Relaxed structures from a DFT study of Ge on In's site next to Si on In's site in In2O3 (Ia-3); on the In site with 6 O at 2.13 to 2.23 Å

They can include metastable forms, forms that only their symmetry keeps from distorting, and reference structures, such as a clean host or a free molecule. Many lattices were held, and may come from another functional. Learned potentials proposed many of the starting structures, and made any amorphous part.

A supercell with the defect (1 Ge, 62 In, 96 O and 1 Si atoms, charge +2), relaxed in r2SCAN:
160
Lattice="0 -10.157 -10.157 0 -10.157 10.157 -10.157 0 10.157" pbc="T T T"
In -2.217 -10.157 -7.621
In -0.006 -7.615 -7.285
O -1.006 -11.638 -6.394
O -1.431 -8.837 -6.058
In -0.006 -10.19 -5.092
In -2.582 -12.385 -5.034
O -3.629 -8.82 -4.09
O -4.115 -11.563 -3.682
O -1.366 -11.251 -3.663
O -0.977 -6.499 -3.734
O -1.712 -14.192 -3.587
In -0.101 -12.737 -2.764
In -2.864 -10.187 -2.53
In -2.206 -5.078 -2.541
In -5.03 -12.732 -2.182
O -3.673 -14.417 -1.649
O -1.701 -16.193 -1.422
O -6.361 -11.149 -1.411
O -1.336 -9.223 -1.436
O -0.966 -3.658 -1.353
O -4.104 -8.816 -1.334
O -1.168 -13.444 -1.009
O -1.423 -6.438 -0.969
O -3.518 -11.705 -0.86
In -4.99 -15.239 -0.057
In -0.099 -15.133 -0.058
In -7.609 -12.365 0.001
In -5.073 -10.182 0.033
In -2.543 -7.973 0.002
In -2.538 -2.871 -0.007
Ge -2.449 -12.88 0.15
O -3.573 -16.523 0.946
O -1.543 -11.542 0.997
O -6.522 -8.822 0.97
O -3.677 -6.433 0.973
O -1.422 -1.31 0.965
O -3.883 -13.633 1.103
O -1.001 -18.839 1.306
O -6.04 -11.606 1.347
O -0.973 -8.769 1.329
O -1.384 -14.173 1.423
O -8.819 -11.129 1.423
O -3.749 -9.192 1.432
O -6.454 -6.055 1.424
O -1.338 -4.096 1.397
O -4.111 -3.66 1.355
In -5.097 -7.612 2.207
In -0.004 -2.545 2.201
In -2.839 -15.225 2.545
In -7.289 -10.153 2.543
In -2.866 -5.082 2.519
In -2.219 -10.137 2.573
In -5.066 -12.671 2.868
In -5.082 -2.533 2.88
O -6.413 -14.236 3.619
O -8.836 -9.187 3.644
O -1.318 -6.029 3.61
O -6.401 -4.11 3.645
O -4.099 -16.637 3.714
O -1.328 -16.203 3.661
O -0.973 -11.578 3.741
O -3.749 -11.118 3.671
O -6.053 -8.726 3.741
O -3.746 -0.979 3.675
O -9.227 -13.841 3.778
O -4.089 -6.499 3.776
O -3.668 -13.88 4.028
O -6.523 -11.489 4.111
O -1.409 -8.832 4.081
O -8.717 -6.421 4.096
O -3.601 -3.752 4.143
In -5.074 -20.301 5.085
In -2.539 -17.437 5.079
In -5.106 -15.233 5.064
In -7.662 -13.02 5.079
In -2.54 -12.35 5.082
In -5.098 -10.156 5.086
In -7.622 -7.96 5.076
In -2.495 -7.295 5.056
In -10.144 -5.085 5.092
In -5.056 -5.072 5.07
In -7.6 -2.886 5.083
O -1.43 -13.89 6.035
O -3.67 -8.783 6.045
O -6.42 -6.429 6.04
O -6.528 -16.564 6.06
O -8.786 -11.521 6.073
O -0.845 -6.691 6.22
O -6.105 -13.807 6.405
O -4.111 -11.582 6.416
O -9.209 -8.744 6.402
O -6.012 -3.669 6.42
O -6.39 -19.345 6.516
O -3.758 -16.198 6.492
O -1.335 -11.105 6.522
O -6.438 -9.19 6.503
O -8.794 -4.122 6.507
O -8.936 -14.245 6.559
O -3.544 -6.002 6.619
In -5.08 -17.779 7.293
In -5.077 -7.642 7.274
In -7.315 -15.231 7.621
In -7.977 -10.174 7.604
In -2.878 -10.142 7.615
In -7.247 -5.082 7.614
Si -2.537 -5.082 7.61
In -10.15 -17.739 7.865
In -5.09 -12.699 7.95
In -10.15 -7.618 7.953
O -8.928 -16.159 8.74
O -3.751 -14.266 8.736
O -6.426 -11.133 8.729
O -1.352 -9.038 8.723
O -8.794 -6.043 8.722
O -6.098 -16.674 8.82
O -9.196 -11.589 8.825
O -4.119 -8.738 8.817
O -6.011 -6.501 8.801
O -9.17 -1.407 8.823
O -8.751 -18.941 9.166
O -6.521 -13.906 9.18
O -3.648 -11.485 9.182
O -8.727 -8.815 9.173
O -6.421 -3.743 9.204
In -10.148 -10.153 10.148
In -2.57 -7.928 10.117
In -7.597 -7.269 10.14
In -10.149 -5.082 10.146
In -10.152 -20.277 10.156
In -7.671 -17.421 10.174
In -5.097 -15.239 10.157
In -7.623 -12.355 10.155
In -5.091 -10.162 10.159
O -8.766 -13.881 11.108
O -6.508 -8.805 11.13
O -8.722 -3.739 11.133
O -9.291 -16.599 11.455
O -6.069 -11.58 11.499
O -9.161 -6.51 11.477
O -6.348 -6.007 11.548
O -8.854 -11.12 11.582
O -3.749 -9.16 11.574
In -10.13 -12.684 12.392
In -5.08 -7.608 12.355
In -7.979 -15.223 12.681
In -7.278 -10.154 12.697
In -7.94 -5.083 12.68
In -10.134 -7.625 13.019
O -8.812 -9.194 13.802
O -9.174 -13.819 13.903
O -6.036 -8.726 13.898
O -8.683 -6.427 14.23
O -6.498 -11.494 14.272
In -10.138 -10.159 15.24
In -7.606 -7.97 15.233
In -10.136 -5.159 15.266
O -8.724 -11.52 16.213
O -9.127 -8.783 16.577
In -10.147 -12.696 17.433
In -7.927 -10.167 17.784
